Relaxed structures: Fm-3m LiH(100) on F-43m GaAs(100)

4 cells of LiH(100) on 2 of GaAs(100), with [01-1] along [001]; the film is strained by +0.1% and +0.1% in the plane and +0.1% along its normal. The learned potential PET-MAD placed the film on the substrate, for up to three pairs of terminations. DFT then relaxed up to 6 Å on each side of the interface, with the rest of the substrate held and the rest of the film rigid, and the same atoms of each slab alone.

The interface (16 As, 16 Ga, 36 H and 36 Li atoms), relaxed in r2SCAN+rVV10:
104
Lattice="3.9949 3.9949 0 -3.9949 3.9949 0 0 0 51.84" pbc="T T F"
Ga -3.994 3.994 6.549
As -0.006 2.286 6.644
As -0.003 5.702 6.644
Ga 1.994 1.995 8.152
Ga 1.993 5.991 8.151
As -2 3.992 9.599
As 1.999 3.991 9.598
Ga 0 0 11.007
Ga 0 3.995 11.007
As 0 1.998 12.419
As 0 5.992 12.419
Ga -1.998 1.998 13.832
Ga 1.998 1.998 13.832
As -1.998 3.995 15.244
As 1.997 3.995 15.244
Ga 0 0 16.656
Ga 0 3.995 16.656
As 0 1.998 18.069
As 0 5.992 18.069
Ga -1.998 1.998 19.481
Ga 1.998 1.998 19.481
As -1.998 3.995 20.894
As 1.997 3.995 20.894
Ga 0 0.001 22.303
Ga 0 3.996 22.289
As 0.002 2.009 23.698
As 0.002 5.984 23.699
Ga -1.995 2 25.109
Ga 1.999 1.999 25.109
As -2.252 3.997 26.579
As 2.261 3.997 26.577
Ga 0.005 4.002 27.188
H 0.008 4.013 28.989
Li -2.095 4.014 29.279
Li 2.12 4.014 29.276
Li 0.013 1.884 29.459
H -1.984 2.015 29.467
H 2.009 2.017 29.467
Li 0.013 6.146 29.452
H 0.012 0.02 29.597
Li 0.013 0.019 31.45
Li -1.984 2.017 31.391
H 0.014 2.045 31.419
Li 2.012 2.018 31.391
H -1.951 4.015 31.432
H 1.978 4.015 31.433
H 0.014 5.985 31.418
Li 0.014 4.015 31.517
H 0.014 0.021 33.432
H -1.983 2.018 33.432
Li 0.014 2.014 33.431
H 2.012 2.018 33.432
Li -1.987 4.016 33.422
H 0.014 4.016 33.436
Li 2.015 4.015 33.422
Li 0.014 6.017 33.431
Li 0.014 0.021 35.428
Li -1.983 2.018 35.428
H 0.014 2.018 35.428
Li 2.012 2.018 35.428
H -1.983 4.016 35.428
Li 0.014 4.016 35.428
H 2.012 4.016 35.428
H 0.014 6.013 35.428
H 0.014 0.021 37.425
H -1.983 2.018 37.425
Li 0.014 2.018 37.425
H 2.012 2.018 37.425
Li -1.983 4.016 37.425
H 0.014 4.016 37.425
Li 2.012 4.016 37.425
Li 0.014 6.013 37.425
Li 0.014 0.021 39.423
Li -1.983 2.018 39.423
H 0.014 2.018 39.423
Li 2.012 2.018 39.423
H -1.983 4.016 39.423
Li 0.014 4.016 39.423
H 2.012 4.016 39.423
H 0.014 6.013 39.423
H 0.014 0.021 41.42
H -1.983 2.018 41.42
Li 0.014 2.018 41.42
H 2.012 2.018 41.42
Li -1.983 4.016 41.42
H 0.014 4.016 41.42
Li 2.012 4.016 41.42
Li 0.014 6.013 41.42
Li 0.015 0.022 43.401
Li -1.982 2.019 43.401
H 0.017 2.02 43.398
Li 2.013 2.019 43.401
H -1.981 4.017 43.398
Li 0.015 4.017 43.401
H 2.014 4.017 43.398
H 0.017 6.015 43.398
Li 0.017 2.018 45.32
Li -1.98 4.016 45.32
Li 2.015 4.016 45.32
Li 0.017 6.013 45.32
H 0.018 0.021 45.384
H -1.979 2.019 45.384
H 2.016 2.019 45.384
H 0.018 4.016 45.384

The strained slab of Fm-3m LiH(100) alone (36 H and 36 Li atoms), relaxed in r2SCAN+rVV10:
72
Lattice="3.9949 3.9949 0 -3.9949 3.9949 0 0 0 30.24" pbc="T T F"
H 0.019 0.023 7.147
H -1.978 2.02 7.147
H 2.017 2.02 7.147
H 0.019 4.018 7.147
Li 0.019 2.02 7.195
Li -1.978 4.018 7.195
Li 2.017 4.018 7.195
Li 0.019 6.015 7.195
Li 0.018 0.023 9.137
Li -1.979 2.02 9.137
H 0.019 2.021 9.141
Li 2.016 2.02 9.136
H -1.979 4.018 9.141
Li 0.018 4.018 9.136
H 2.016 4.018 9.141
H 0.019 6.015 9.141
H 0.018 0.023 11.125
H -1.98 2.02 11.125
Li 0.017 2.02 11.124
H 2.015 2.02 11.125
Li -1.98 4.018 11.124
H 0.018 4.018 11.125
Li 2.015 4.018 11.124
Li 0.017 6.015 11.124
Li 0.016 0.022 13.105
Li -1.981 2.02 13.105
H 0.016 2.02 13.105
Li 2.014 2.02 13.105
H -1.981 4.017 13.105
Li 0.016 4.017 13.105
H 2.014 4.017 13.105
H 0.016 6.015 13.105
H 0.016 0.022 15.103
H -1.981 2.02 15.103
Li 0.016 2.02 15.103
H 2.014 2.02 15.103
Li -1.981 4.017 15.103
H 0.016 4.017 15.103
Li 2.014 4.017 15.103
Li 0.016 6.015 15.103
Li 0.016 0.022 17.1
Li -1.981 2.02 17.1
H 0.016 2.02 17.1
Li 2.014 2.02 17.1
H -1.981 4.017 17.1
Li 0.016 4.017 17.1
H 2.014 4.017 17.1
H 0.016 6.015 17.1
H 0.016 0.022 19.098
H -1.981 2.02 19.098
Li 0.016 2.02 19.098
H 2.014 2.02 19.098
Li -1.981 4.017 19.098
H 0.016 4.017 19.098
Li 2.014 4.017 19.098
Li 0.016 6.015 19.098
Li 0.017 0.023 21.079
Li -1.98 2.021 21.079
H 0.019 2.021 21.076
Li 2.015 2.021 21.079
H -1.979 4.019 21.076
Li 0.017 4.018 21.079
H 2.016 4.019 21.076
H 0.019 6.016 21.076
Li 0.02 2.02 22.998
Li -1.978 4.017 22.998
Li 2.017 4.017 22.998
Li 0.02 6.015 22.998
H 0.02 0.023 23.061
H -1.977 2.02 23.061
H 2.018 2.02 23.061
H 0.02 4.018 23.061

The interface (16 As, 16 Ga, 36 H and 36 Li atoms), relaxed in r2SCAN+rVV10:
104
Lattice="3.9949 3.9949 0 -3.9949 3.9949 0 0 0 56" pbc="T T F"
As 0.002 5.972 7.191
Ga -1.498 5.989 8.976
Ga 1.494 5.989 8.983
As -1.999 3.994 10.303
As 1.998 3.991 10.304
Ga 0 0.022 11.736
Ga -0.001 3.974 11.735
As 0 1.998 13.151
As 0 5.992 13.151
Ga -1.998 1.998 14.563
Ga 1.998 1.998 14.563
As -1.998 3.995 15.976
As 1.997 3.995 15.976
Ga 0 0 17.388
Ga 0 3.995 17.388
As 0 1.998 18.8
As 0 5.992 18.8
Ga -1.998 1.998 20.213
Ga 1.998 1.998 20.213
As -1.998 3.995 21.625
As 1.997 3.995 21.625
Ga 0 0 23.038
Ga 0 3.995 23.038
As -0.003 5.99 24.438
As 0.006 1.994 24.463
Ga -1.969 5.985 25.881
Ga 1.974 5.984 25.861
As -1.997 3.973 27.303
As 1.986 3.995 27.303
Ga -0.005 0.552 28.589
Ga -0.005 3.37 28.597
As 0.1 1.945 30.47
Li -1.847 5.763 32.846
Li 2.126 5.764 32.83
H 0.139 1.768 32.932
H -1.866 3.772 32.894
Li 0.139 3.792 32.936
H 2.141 3.765 32.892
H 0.141 5.76 32.86
Li 0.139 7.731 32.937
Li 0.139 1.762 34.911
Li -1.858 3.759 34.876
H 0.14 3.763 34.891
Li 2.138 3.761 34.876
H -1.858 5.758 34.885
Li 0.141 5.756 34.891
H 2.139 5.758 34.885
H 0.14 7.751 34.892
H 0.141 1.759 36.889
H -1.857 3.757 36.889
Li 0.141 3.759 36.891
H 2.138 3.757 36.889
Li -1.855 5.755 36.886
H 0.141 5.754 36.887
Li 2.137 5.755 36.886
Li 0.141 7.75 36.891
Li 0.141 1.76 38.887
Li -1.857 3.757 38.887
H 0.141 3.757 38.887
Li 2.138 3.757 38.887
H -1.857 5.755 38.887
Li 0.141 5.755 38.887
H 2.138 5.755 38.887
H 0.141 7.752 38.887
H 0.141 1.76 40.885
H -1.857 3.757 40.885
Li 0.141 3.757 40.885
H 2.138 3.757 40.885
Li -1.857 5.755 40.885
H 0.141 5.755 40.885
Li 2.138 5.755 40.885
Li 0.141 7.752 40.885
Li 0.141 1.76 42.882
Li -1.857 3.757 42.882
H 0.141 3.757 42.882
Li 2.138 3.757 42.882
H -1.857 5.755 42.882
Li 0.141 5.755 42.882
H 2.138 5.755 42.882
H 0.141 7.752 42.882
H 0.141 1.76 44.88
H -1.857 3.757 44.88
Li 0.141 3.757 44.88
H 2.138 3.757 44.88
Li -1.857 5.755 44.88
H 0.141 5.755 44.88
Li 2.138 5.755 44.88
Li 0.141 7.752 44.88
Li 0.142 1.76 46.86
Li -1.856 3.758 46.86
H 0.143 3.759 46.857
Li 2.139 3.758 46.86
H -1.854 5.756 46.857
Li 0.142 5.755 46.86
H 2.141 5.756 46.857
H 0.143 7.754 46.857
H 0.145 1.76 48.843
H -1.853 3.758 48.843
Li 0.144 3.757 48.78
H 2.142 3.758 48.843
Li -1.853 5.754 48.78
H 0.145 5.755 48.843
Li 2.142 5.754 48.78
Li 0.144 7.752 48.78
